Relaxed structures from a DFT study of Si3H8 adsorbed on Si-terminated tetragonal MoSi2(112)

They can include metastable forms and reference structures, such as a clean host or a free molecule. Learned potentials proposed many of the starting structures, and made any amorphous part.

A slab (H8Mo24Si63), relaxed in rev-vdW-DF2 with the first 48 atoms held:
95
Lattice="12.8556 0 0 -3.222 9.6417 0 0 0 27.5" pbc="T T F"
Si 3.178 3.18 6
Si 9.606 3.18 6
Si -0.039 6.394 6
Si 6.389 6.394 6
Si 3.172 9.608 6
Si 9.6 9.608 6
Si 5.609 2.397 6.673
Si 12.036 2.397 6.673
Si 2.392 5.611 6.673
Si 8.82 5.611 6.673
Si -0.825 8.825 6.673
Si 5.603 8.825 6.673
Mo 1.581 1.583 7.321
Mo 8.009 1.583 7.321
Mo 4.793 4.797 7.321
Mo 11.22 4.797 7.321
Mo 1.576 8.011 7.321
Mo 8.004 8.011 7.321
Si 3.982 0.769 7.968
Si 10.41 0.769 7.968
Si 0.765 3.983 7.968
Si 7.193 3.983 7.968
Si 3.977 7.197 7.968
Si 10.404 7.197 7.968
Si 3.196 3.199 8.641
Si 9.624 3.199 8.641
Si -0.02 6.413 8.641
Si 6.407 6.413 8.641
Si 3.191 9.627 8.641
Si 9.619 9.627 8.641
Mo 5.597 2.385 9.289
Mo 12.024 2.385 9.289
Mo 2.38 5.599 9.289
Mo 8.808 5.599 9.289
Mo -0.836 8.813 9.289
Mo 5.591 8.813 9.289
Si 1.57 1.571 9.937
Si 7.997 1.571 9.937
Si 4.781 4.785 9.937
Si 11.209 4.785 9.937
Si 1.564 7.999 9.937
Si 7.992 7.999 9.937
Si 4 0.787 10.609
Si 10.428 0.787 10.609
Si 0.784 4.001 10.609
Si 7.212 4.001 10.609
Si 3.995 7.215 10.609
Si 10.423 7.215 10.609
Mo 3.188 3.189 11.263
Mo 9.617 3.191 11.263
Mo -0.027 6.402 11.262
Mo 6.399 6.403 11.262
Mo 3.182 9.617 11.263
Mo 9.613 9.617 11.269
Si 12.035 2.408 11.836
Si 2.392 5.619 11.85
Si 5.6 8.832 11.844
Si 5.609 2.403 11.852
Si 8.819 5.617 11.852
Si -0.822 8.828 11.853
Si 1.598 1.571 12.721
Si 8.017 1.571 12.733
Si 4.803 4.784 12.73
Si 11.232 4.788 12.727
Si 1.586 7.998 12.734
Si 8.014 7.995 12.727
Mo 4.023 0.808 13.169
Mo 10.449 0.807 13.158
Mo 0.809 4.022 13.168
Mo 7.236 4.022 13.165
Mo -2.408 7.234 13.167
Mo 4.02 7.236 13.171
Si 9.651 3.145 13.862
Si 3.222 3.151 13.861
Si 0.005 6.365 13.861
Si 6.436 6.362 13.861
Si 3.215 9.581 13.862
Si 9.634 9.572 13.866
Si -0.599 2.292 14.302
Si 5.818 2.309 14.333
Si 2.608 5.514 14.327
Si 9.038 5.507 14.332
Si -0.615 8.731 14.333
Si 5.828 8.728 14.31
H 8.455 2.303 16.438
H 8.058 7.871 16.353
H 11.856 1.966 16.565
H 5.039 9.631 17.148
H -2.674 8.453 17.406
Si 8.856 1.32 17.491
Si 8.695 8.553 17.521
Si 11.201 1.143 17.661
H 8.292 1.763 18.804
H 8.259 7.854 18.77
H 11.661 1.736 18.958

A slab (H8Mo24Si63), relaxed in rev-vdW-DF2 with the first 48 atoms held:
95
Lattice="12.8556 0 0 -3.222 9.6417 0 0 0 27.5" pbc="T T F"
Si 3.178 3.18 6
Si 9.606 3.18 6
Si -0.039 6.394 6
Si 6.389 6.394 6
Si 3.172 9.608 6
Si 9.6 9.608 6
Si 5.609 2.397 6.673
Si 12.036 2.397 6.673
Si 2.392 5.611 6.673
Si 8.82 5.611 6.673
Si -0.825 8.825 6.673
Si 5.603 8.825 6.673
Mo 1.581 1.583 7.321
Mo 8.009 1.583 7.321
Mo 4.793 4.797 7.321
Mo 11.22 4.797 7.321
Mo 1.576 8.011 7.321
Mo 8.004 8.011 7.321
Si 3.982 0.769 7.968
Si 10.41 0.769 7.968
Si 0.765 3.983 7.968
Si 7.193 3.983 7.968
Si 3.977 7.197 7.968
Si 10.404 7.197 7.968
Si 3.196 3.199 8.641
Si 9.624 3.199 8.641
Si -0.02 6.413 8.641
Si 6.407 6.413 8.641
Si 3.191 9.627 8.641
Si 9.619 9.627 8.641
Mo 5.597 2.385 9.289
Mo 12.024 2.385 9.289
Mo 2.38 5.599 9.289
Mo 8.808 5.599 9.289
Mo -0.836 8.813 9.289
Mo 5.591 8.813 9.289
Si 1.57 1.571 9.937
Si 7.997 1.571 9.937
Si 4.781 4.785 9.937
Si 11.209 4.785 9.937
Si 1.564 7.999 9.937
Si 7.992 7.999 9.937
Si 4 0.787 10.609
Si 10.428 0.787 10.609
Si 0.784 4.001 10.609
Si 7.212 4.001 10.609
Si 3.995 7.215 10.609
Si 10.423 7.215 10.609
Mo 3.189 3.189 11.263
Mo 9.616 3.19 11.264
Mo -0.027 6.402 11.262
Mo 6.399 6.403 11.263
Mo 3.183 9.617 11.263
Mo 9.611 9.617 11.262
Si 12.038 2.403 11.846
Si 8.818 5.62 11.843
Si -0.825 8.834 11.847
Si 5.608 2.404 11.851
Si 2.393 5.617 11.852
Si 5.603 8.831 11.851
Si 1.592 1.569 12.737
Si 8.018 1.571 12.728
Si 4.803 4.785 12.731
Si 11.231 4.785 12.726
Si 1.589 7.997 12.726
Si 8.014 8 12.735
Mo 4.025 0.808 13.167
Mo 10.451 0.809 13.165
Mo 0.808 4.021 13.168
Mo 7.236 4.022 13.168
Mo -2.406 7.236 13.161
Mo 4.019 7.236 13.169
Si 9.646 3.147 13.864
Si 3.222 3.151 13.861
Si 0.004 6.358 13.86
Si 6.434 6.367 13.862
Si 3.215 9.579 13.861
Si 9.643 9.579 13.858
Si -0.619 2.311 14.32
Si 5.822 2.303 14.329
Si 2.606 5.516 14.332
Si 9.04 5.513 14.308
Si -0.595 8.717 14.319
Si 5.813 8.736 14.329
H 8.148 8.021 16.216
H 1.549 0.627 16.795
H -1.184 6.573 16.851
H 12.266 1.657 17.313
H 9.855 5.029 17.298
Si 8.916 8.102 17.5
Si 0.348 0.548 17.685
Si 10.461 6.34 17.696
H 7.928 7.989 18.621
H 0.795 0.756 19.096
H -1.959 6.242 19.125

A slab (H8Mo24Si63), relaxed in rev-vdW-DF2 with the first 48 atoms held:
95
Lattice="12.8556 0 0 -3.222 9.6417 0 0 0 27.5" pbc="T T F"
Si 3.178 3.18 6
Si 9.606 3.18 6
Si -0.039 6.394 6
Si 6.389 6.394 6
Si 3.172 9.608 6
Si 9.6 9.608 6
Si 5.609 2.397 6.673
Si 12.036 2.397 6.673
Si 2.392 5.611 6.673
Si 8.82 5.611 6.673
Si -0.825 8.825 6.673
Si 5.603 8.825 6.673
Mo 1.581 1.583 7.321
Mo 8.009 1.583 7.321
Mo 4.793 4.797 7.321
Mo 11.22 4.797 7.321
Mo 1.576 8.011 7.321
Mo 8.004 8.011 7.321
Si 3.982 0.769 7.968
Si 10.41 0.769 7.968
Si 0.765 3.983 7.968
Si 7.193 3.983 7.968
Si 3.977 7.197 7.968
Si 10.404 7.197 7.968
Si 3.196 3.199 8.641
Si 9.624 3.199 8.641
Si -0.02 6.413 8.641
Si 6.407 6.413 8.641
Si 3.191 9.627 8.641
Si 9.619 9.627 8.641
Mo 5.597 2.385 9.289
Mo 12.024 2.385 9.289
Mo 2.38 5.599 9.289
Mo 8.808 5.599 9.289
Mo -0.836 8.813 9.289
Mo 5.591 8.813 9.289
Si 1.57 1.571 9.937
Si 7.997 1.571 9.937
Si 4.781 4.785 9.937
Si 11.209 4.785 9.937
Si 1.564 7.999 9.937
Si 7.992 7.999 9.937
Si 4 0.787 10.609
Si 10.428 0.787 10.609
Si 0.784 4.001 10.609
Si 7.212 4.001 10.609
Si 3.995 7.215 10.609
Si 10.423 7.215 10.609
Mo 3.188 3.189 11.262
Mo 9.617 3.189 11.262
Mo -0.029 6.403 11.263
Mo 6.403 6.403 11.271
Mo 3.183 9.619 11.266
Mo 9.611 9.616 11.262
Si 12.038 2.405 11.849
Si 2.388 5.617 11.844
Si 5.6 8.838 11.829
Si 5.608 2.403 11.854
Si 8.822 5.613 11.854
Si -0.824 8.831 11.852
Si 1.592 1.57 12.73
Si 8.018 1.573 12.733
Si 4.801 4.782 12.728
Si 11.231 4.784 12.731
Si 1.584 7.999 12.733
Si 8.024 7.999 12.716
Mo 4.024 0.809 13.167
Mo 10.454 0.808 13.167
Mo 0.807 4.021 13.171
Mo 7.237 4.02 13.169
Mo -2.41 7.236 13.17
Mo 4.017 7.234 13.155
Si 9.65 3.148 13.86
Si 3.223 3.15 13.862
Si 0.004 6.368 13.861
Si 6.421 6.352 13.868
Si 3.216 9.573 13.865
Si 9.644 9.578 13.86
Si -0.604 2.298 14.326
Si 5.817 2.303 14.336
Si 2.61 5.521 14.31
Si 9.037 5.511 14.334
Si -0.616 8.738 14.332
Si 5.838 8.707 14.288
H 4.685 4.889 16.421
H 5.565 8.54 16.409
H 1.837 7.754 16.492
H 5.684 0.312 17.342
H 6.822 5.37 17.498
Si 5.344 5.58 17.571
Si 4.863 7.88 17.599
Si 2.59 8.479 17.558
H 4.833 4.984 18.844
H 5.499 8.492 18.812
H 1.996 8.135 18.887

A slab (H8Mo24Si63), relaxed in rev-vdW-DF2 with the first 48 atoms held:
95
Lattice="12.8556 0 0 -3.222 9.6417 0 0 0 27.5" pbc="T T F"
Si 3.178 3.18 6
Si 9.606 3.18 6
Si -0.039 6.394 6
Si 6.389 6.394 6
Si 3.172 9.608 6
Si 9.6 9.608 6
Si 5.609 2.397 6.673
Si 12.036 2.397 6.673
Si 2.392 5.611 6.673
Si 8.82 5.611 6.673
Si -0.825 8.825 6.673
Si 5.603 8.825 6.673
Mo 1.581 1.583 7.321
Mo 8.009 1.583 7.321
Mo 4.793 4.797 7.321
Mo 11.22 4.797 7.321
Mo 1.576 8.011 7.321
Mo 8.004 8.011 7.321
Si 3.982 0.769 7.968
Si 10.41 0.769 7.968
Si 0.765 3.983 7.968
Si 7.193 3.983 7.968
Si 3.977 7.197 7.968
Si 10.404 7.197 7.968
Si 3.196 3.199 8.641
Si 9.624 3.199 8.641
Si -0.02 6.413 8.641
Si 6.407 6.413 8.641
Si 3.191 9.627 8.641
Si 9.619 9.627 8.641
Mo 5.597 2.385 9.289
Mo 12.024 2.385 9.289
Mo 2.38 5.599 9.289
Mo 8.808 5.599 9.289
Mo -0.836 8.813 9.289
Mo 5.591 8.813 9.289
Si 1.57 1.571 9.937
Si 7.997 1.571 9.937
Si 4.781 4.785 9.937
Si 11.209 4.785 9.937
Si 1.564 7.999 9.937
Si 7.992 7.999 9.937
Si 4 0.787 10.609
Si 10.428 0.787 10.609
Si 0.784 4.001 10.609
Si 7.212 4.001 10.609
Si 3.995 7.215 10.609
Si 10.423 7.215 10.609
Mo 3.189 3.188 11.262
Mo 9.615 3.189 11.263
Mo -0.025 6.403 11.267
Mo 6.399 6.403 11.264
Mo 3.182 9.616 11.263
Mo 9.611 9.618 11.265
Si 5.609 2.405 11.85
Si 8.818 5.617 11.845
Si -0.827 8.836 11.837
Si 5.603 8.831 11.85
Si 12.037 2.403 11.852
Si 2.394 5.614 11.853
Si 1.591 1.573 12.733
Si 8.019 1.572 12.73
Si 4.803 4.785 12.732
Si 11.229 4.783 12.729
Si 1.594 7.999 12.717
Si 8.012 8 12.734
Mo 4.026 0.808 13.169
Mo 10.451 0.809 13.164
Mo 0.809 4.02 13.166
Mo 7.235 4.022 13.171
Mo -2.41 7.233 13.158
Mo 4.017 7.236 13.17
Si 3.223 3.152 13.859
Si 9.65 3.154 13.862
Si -0.002 6.355 13.864
Si 6.431 6.371 13.863
Si 3.215 9.58 13.86
Si 9.643 9.576 13.863
Si -0.617 2.307 14.332
Si 5.822 2.303 14.328
Si 2.6 5.517 14.334
Si 9.027 5.528 14.314
Si -0.595 8.71 14.303
Si 5.803 8.745 14.327
H -1.046 5.002 16.365
H 8.055 8.092 16.365
H -1.01 8.403 16.579
H 12.046 0.557 17.324
H 9.561 4.973 17.291
Si 10.958 5.469 17.503
Si 8.798 8.714 17.505
Si -1.893 7.821 17.668
H -1.376 4.87 18.77
H 8.069 8.398 18.772
H -1.28 8.239 18.97

A slab (H8Mo24Si63), relaxed in rev-vdW-DF2 with the first 48 atoms held:
95
Lattice="12.8556 0 0 -3.222 9.6417 0 0 0 27.5" pbc="T T F"
Si 3.178 3.18 6
Si 9.606 3.18 6
Si -0.039 6.394 6
Si 6.389 6.394 6
Si 3.172 9.608 6
Si 9.6 9.608 6
Si 5.609 2.397 6.673
Si 12.036 2.397 6.673
Si 2.392 5.611 6.673
Si 8.82 5.611 6.673
Si -0.825 8.825 6.673
Si 5.603 8.825 6.673
Mo 1.581 1.583 7.321
Mo 8.009 1.583 7.321
Mo 4.793 4.797 7.321
Mo 11.22 4.797 7.321
Mo 1.576 8.011 7.321
Mo 8.004 8.011 7.321
Si 3.982 0.769 7.968
Si 10.41 0.769 7.968
Si 0.765 3.983 7.968
Si 7.193 3.983 7.968
Si 3.977 7.197 7.968
Si 10.404 7.197 7.968
Si 3.196 3.199 8.641
Si 9.624 3.199 8.641
Si -0.02 6.413 8.641
Si 6.407 6.413 8.641
Si 3.191 9.627 8.641
Si 9.619 9.627 8.641
Mo 5.597 2.385 9.289
Mo 12.024 2.385 9.289
Mo 2.38 5.599 9.289
Mo 8.808 5.599 9.289
Mo -0.836 8.813 9.289
Mo 5.591 8.813 9.289
Si 1.57 1.571 9.937
Si 7.997 1.571 9.937
Si 4.781 4.785 9.937
Si 11.209 4.785 9.937
Si 1.564 7.999 9.937
Si 7.992 7.999 9.937
Si 4 0.787 10.609
Si 10.428 0.787 10.609
Si 0.784 4.001 10.609
Si 7.212 4.001 10.609
Si 3.995 7.215 10.609
Si 10.423 7.215 10.609
Mo 3.188 3.189 11.264
Mo 9.619 3.189 11.268
Mo -0.029 6.401 11.263
Mo 6.401 6.404 11.27
Mo 3.182 9.617 11.263
Mo 9.611 9.616 11.263
Si 5.604 2.405 11.847
Si 8.815 5.623 11.835
Si 5.603 8.83 11.842
Si 12.038 2.4 11.853
Si 2.392 5.616 11.851
Si -0.824 8.832 11.851
Si 1.593 1.57 12.729
Si 8.016 1.568 12.718
Si 4.802 4.785 12.735
Si 11.241 4.782 12.715
Si 1.584 7.996 12.73
Si 8.017 8 12.734
Mo 4.024 0.807 13.171
Mo 10.452 0.806 13.167
Mo 0.806 4.021 13.17
Mo 7.234 4.018 13.16
Mo -2.406 7.236 13.168
Mo 4.018 7.236 13.165
Si 9.639 3.129 13.868
Si 3.223 3.151 13.863
Si 0.005 6.364 13.861
Si 6.434 6.358 13.873
Si 3.212 9.573 13.864
Si 9.644 9.575 13.863
Si -0.596 2.292 14.333
Si 5.84 2.295 14.316
Si 2.605 5.519 14.328
Si 9.077 5.478 14.289
Si -0.609 8.727 14.33
Si 5.802 8.736 14.307
H 4.908 5.045 16.377
H 8.655 5.093 16.578
H 8.615 8.47 16.64
H 6.234 8.291 17.088
H 5.77 3.055 17.498
Si 5.658 4.545 17.57
Si 7.597 7.908 17.58
Si 7.768 5.564 17.711
H 4.888 4.912 18.799
H 7.79 8.516 18.932
H 8.451 5.164 18.983
